Relaxed surfaces of Sc2O3 (R-3c)

Miller indices refer to the conventional cell with roughly a = 5.3 Å, c = 14.1 Å. A slab's termination, or an adsorbate's site, needn't be the most stable one. Unless it was free, the lattice is the bulk crystal's, which may come from another functional.

A (01-12) slab (18 O and 12 Sc atoms), relaxed in r2SCAN:
30
Lattice="5.3325 0 0 0 5.6526 0 0 0 24.9637" pbc="T T F"
O 1.824 0.833 7.543
O 0.842 3.659 7.543
Sc 0.143 1.777 7.884
Sc 2.523 4.603 7.884
O 4.257 0.18 8.533
O 3.742 3.006 8.533
Sc 2.721 1.447 9.383
Sc 5.278 4.273 9.383
O 0.789 2.171 9.786
O 1.877 4.997 9.786
O 3.474 1.211 11.308
O 4.525 4.038 11.308
Sc 0 2.033 11.672
Sc 2.666 4.859 11.672
O 1.074 0.467 12.482
O 1.592 3.293 12.482
Sc 2.666 1.727 13.292
Sc 0 4.553 13.292
O 4.525 2.548 13.655
O 3.474 5.374 13.655
O 1.877 1.589 15.178
O 0.789 4.415 15.178
Sc 5.278 2.313 15.581
Sc 2.721 5.139 15.581
O 4.257 0.753 16.431
O 3.742 3.58 16.431
Sc 2.523 1.982 17.08
Sc 0.143 4.809 17.08
O 1.824 0.1 17.42
O 0.842 2.927 17.42

A (0001) slab (18 O and 12 Sc atoms), relaxed in r2SCAN:
30
Lattice="5.3325 0 0 -2.6663 4.6181 0 0 0 28.48" pbc="T T F"
Sc 0 0 7.938
O 3.462 0.072 8.314
O 0.998 1.584 8.314
O 3.54 2.962 8.314
Sc 0 3.079 9.237
Sc 2.666 1.539 9.637
O -0.814 1.668 10.665
O 1.628 3.079 10.665
O -0.815 4.489 10.665
Sc 0 0 11.574
Sc 0 3.079 12.185
O 0.786 1.39 13.063
O -1.855 3.243 13.063
O 1.07 4.604 13.063
Sc 2.666 1.539 13.898
Sc 0 0 14.582
O 1.881 0.149 15.417
O 4.263 1.554 15.417
O 1.855 2.915 15.417
Sc 0 3.079 16.295
Sc 2.666 1.539 16.906
O 0.815 1.669 17.815
O -1.628 3.078 17.815
O 0.814 4.489 17.815
Sc 0 0 18.843
Sc 0 3.079 19.243
O -0.795 1.468 20.166
O 1.793 3.195 20.166
O -0.998 4.573 20.166
Sc 2.666 1.539 20.542

A (10-14) slab (24 O and 16 Sc atoms), relaxed in r2SCAN:
40
Lattice="5.3325 0 0 0 7.771 0 0 0 26.169" pbc="T T F"
O 3.722 2.062 7.598
O 0.802 3.324 8.339
O 4.655 7.002 8.337
Sc 5.21 1.365 8.541
Sc 5.27 5.056 8.794
Sc 2.628 2.792 8.972
Sc 2.852 6.867 9.205
O 1.842 0.82 9.43
O 3.403 4.757 9.371
O 1.111 5.818 10.241
O 4.267 1.922 10.298
O 3.482 6.949 11.111
O 1.866 3.022 11.173
Sc 2.661 4.864 11.442
Sc 2.647 1.085 11.473
Sc 5.323 2.618 11.897
Sc 0.036 6.536 11.883
O 4.554 4.512 12.181
O 0.802 0.624 12.283
O 3.73 1.719 13.117
O 1.603 5.6 13.052
O 4.531 6.694 13.886
O 0.779 2.807 13.988
Sc 5.297 0.783 14.286
Sc 0.009 4.701 14.272
Sc 2.671 2.455 14.727
Sc 2.686 6.234 14.696
O 3.467 4.297 14.996
O 1.851 0.37 15.058
O 4.221 1.5 15.928
O 1.066 5.397 15.871
O 3.491 6.499 16.739
O 1.93 2.561 16.798
Sc 2.48 0.451 16.964
Sc 2.704 4.526 17.197
Sc 0.063 2.263 17.375
Sc 0.122 5.954 17.628
O 0.677 0.317 17.832
O 4.531 3.994 17.83
O 1.611 5.257 18.571

A (11-20) slab (24 O and 16 Sc atoms), relaxed in r2SCAN:
40
Lattice="5.6526 0 0 0.6221 7.746 0 0 0 25.0402" pbc="T T F"
O 3.293 5.81 7.585
O 0.883 0.804 7.859
O 5.08 3.069 7.859
Sc 4.715 4.942 8.536
Sc 1.87 6.677 8.536
Sc 4.652 1.156 8.575
Sc 1.312 2.717 8.575
O 1.211 4.682 9.246
O 5.375 6.937 9.246
O 2.982 1.937 9.583
O 0.156 1.937 10.177
O 4.023 4.651 10.425
O 2.563 6.968 10.425
Sc 1.751 1.098 11.208
Sc 4.213 2.775 11.208
Sc 2.002 5 11.158
Sc 4.584 6.619 11.158
O 3.75 0.773 11.974
O 2.214 3.1 11.974
O 0.467 5.81 12.254
O 3.293 5.81 12.786
O 0.924 0.773 13.066
O 5.04 3.1 13.066
Sc 4.577 1.098 13.832
Sc 1.386 2.775 13.832
Sc 4.828 5 13.883
Sc 1.757 6.619 13.883
O 1.197 4.651 14.615
O 5.389 6.968 14.615
O 2.982 1.937 14.863
O 0.156 1.937 15.457
O 4.037 4.682 15.794
O 2.548 6.937 15.794
Sc 1.825 1.156 16.465
Sc 4.138 2.717 16.465
Sc 1.889 4.942 16.504
Sc 4.697 6.677 16.504
O 3.71 0.804 17.182
O 2.254 3.069 17.182
O 0.467 5.81 17.455
